Relaxed structures: P63/mmc Ti2AlC(0001) on Fm-3m Rh(111)

3 cells of Ti2AlC(0001) on 4 of Rh(111), with [01-10] along [10-1]; the film is strained by +1.5% and +1.5% in the plane and −0.7% along its normal. The learned potential PET-MAD placed the film on the substrate, for up to three pairs of terminations. DFT then relaxed up to 6 Å on each side of the interface, with the rest of the substrate held and the rest of the film rigid, and the same atoms of each slab alone.

The interface (6 Al, 6 C, 24 Rh and 12 Ti atoms), relaxed in r2SCAN+rVV10:
48
Lattice="5.3662 0 0 -2.6831 4.6473 0 0 0 38.4" pbc="T T F"
Rh 1.344 0.774 7.037
Rh 4.027 0.774 7.037
Rh 0.002 3.098 7.037
Rh 2.685 3.098 7.037
Rh 0.001 1.547 9.176
Rh 2.684 1.547 9.176
Rh -1.341 3.871 9.176
Rh 1.342 3.871 9.176
Rh 0.006 0.005 11.338
Rh 2.689 0.005 11.338
Rh -1.336 2.328 11.338
Rh 1.347 2.328 11.338
Rh 1.333 0.766 13.528
Rh 4.016 0.763 13.53
Rh -0.013 3.088 13.53
Rh 2.673 3.09 13.531
Rh -0.014 1.526 15.709
Rh 2.698 1.517 15.696
Rh 1.312 3.821 15.699
Rh -1.376 3.869 15.696
Rh 1.338 2.217 17.921
Rh -1.34 2.337 17.94
Rh 2.568 4.622 17.919
Rh -0.041 4.593 17.954
Ti 3.472 1.394 20.089
Ti 0.782 2.986 20.096
Ti -1.844 4.497 20.093
C -0.094 1.4 21.266
C 2.583 2.954 21.273
C -0.093 4.507 21.319
Ti 1.686 1.414 22.405
Ti -0.998 2.938 22.409
Ti 1.704 4.502 22.405
Al 3.477 1.399 24.663
Al 0.794 2.949 24.663
Al -1.889 4.498 24.663
Ti 1.689 1.397 26.896
Ti -0.994 2.947 26.896
Ti 1.689 4.496 26.896
C -0.099 1.397 28.031
C 2.584 2.946 28.031
C -0.099 4.495 28.031
Ti 3.478 1.397 29.181
Ti 0.795 2.947 29.181
Ti -1.888 4.496 29.181
Al 1.698 1.397 31.397
Al -0.986 2.947 31.397
Al 1.698 4.496 31.397

The strained slab of P63/mmc Ti2AlC(0001) alone (6 Al, 6 C and 12 Ti atoms), relaxed in r2SCAN+rVV10:
24
Lattice="5.3662 0 0 -2.6831 4.6473 0 0 0 25.6" pbc="T T F"
Ti 3.27 1.239 7.174
Ti 0.587 2.788 7.174
Ti -2.096 4.337 7.174
C -0.308 1.238 8.265
C 2.375 2.787 8.265
C -0.308 4.336 8.265
Ti 1.482 1.24 9.434
Ti -1.202 2.789 9.434
Ti 1.482 4.338 9.434
Al 3.266 1.233 11.682
Al 0.583 2.782 11.682
Al -2.1 4.331 11.682
Ti 1.478 1.231 13.915
Ti -1.205 2.78 13.915
Ti 1.478 4.329 13.915
C -0.31 1.231 15.05
C 2.373 2.78 15.05
C -0.311 4.329 15.05
Ti 3.267 1.231 16.2
Ti 0.584 2.78 16.2
Ti -2.099 4.329 16.2
Al 1.486 1.231 18.416
Al -1.197 2.78 18.416
Al 1.486 4.329 18.416

The interface (6 Al, 6 C, 24 Rh and 12 Ti atoms), relaxed in r2SCAN+rVV10:
48
Lattice="5.3662 0 0 -2.6831 4.6473 0 0 0 38.4" pbc="T T F"
Rh 1.344 0.774 7.147
Rh 4.027 0.774 7.147
Rh 0.002 3.098 7.147
Rh 2.685 3.098 7.147
Rh 0.001 1.547 9.286
Rh 2.684 1.547 9.286
Rh -1.341 3.871 9.286
Rh 1.342 3.871 9.286
Rh 0.006 0.005 11.449
Rh 2.689 0.005 11.449
Rh -1.336 2.328 11.449
Rh 1.347 2.328 11.449
Rh 1.346 0.786 13.638
Rh 4.028 0.78 13.641
Rh 0.003 3.1 13.642
Rh 2.678 3.106 13.638
Rh 0.012 1.538 15.821
Rh 2.704 1.556 15.812
Rh -1.333 3.873 15.788
Rh 1.341 3.881 15.822
Rh 2.644 0.021 18.008
Rh -1.313 2.354 18.01
Rh 2.697 4.614 18.016
Rh 1.344 2.331 18.054
Al 0.069 1.413 20.018
Al 2.771 1.708 20.02
Al 1.165 3.897 20.016
Ti -1.351 3.887 22.192
Ti 4.015 0.789 22.325
Ti 1.333 2.338 22.338
C 2.216 0.772 23.424
C -0.466 2.355 23.422
C 2.246 3.887 23.423
Ti 0.442 0.781 24.553
Ti 3.128 2.347 24.552
Ti 0.429 3.889 24.553
Al 4.018 0.793 26.817
Al 1.335 2.342 26.817
Al -1.349 3.891 26.817
Ti 0.439 0.792 29.061
Ti 3.122 2.341 29.061
Ti 0.439 3.89 29.061
C 2.227 0.792 30.2
C -0.456 2.341 30.2
C 2.227 3.89 30.2
Ti 4.015 0.791 31.322
Ti 1.332 2.34 31.322
Ti -1.351 3.889 31.322

The strained slab of P63/mmc Ti2AlC(0001) alone (6 Al, 6 C and 12 Ti atoms), relaxed in r2SCAN+rVV10:
24
Lattice="5.3662 0 0 -2.6831 4.6473 0 0 0 25.6" pbc="T T F"
Al 0.449 0.788 7.17
Al 3.132 2.337 7.17
Al 0.448 3.886 7.17
Ti 4.024 0.785 9.375
Ti 1.34 2.334 9.375
Ti -1.343 3.883 9.375
C 2.235 0.785 10.528
C -0.448 2.334 10.528
C 2.235 3.883 10.528
Ti 0.447 0.787 11.649
Ti 3.13 2.336 11.649
Ti 0.447 3.885 11.649
Al 4.024 0.786 13.913
Al 1.341 2.336 13.913
Al -1.343 3.885 13.913
Ti 0.445 0.785 16.157
Ti 3.128 2.335 16.157
Ti 0.445 3.884 16.157
C 2.233 0.785 17.297
C -0.45 2.335 17.297
C 2.233 3.884 17.297
Ti 4.021 0.785 18.418
Ti 1.338 2.334 18.418
Ti -1.345 3.883 18.418
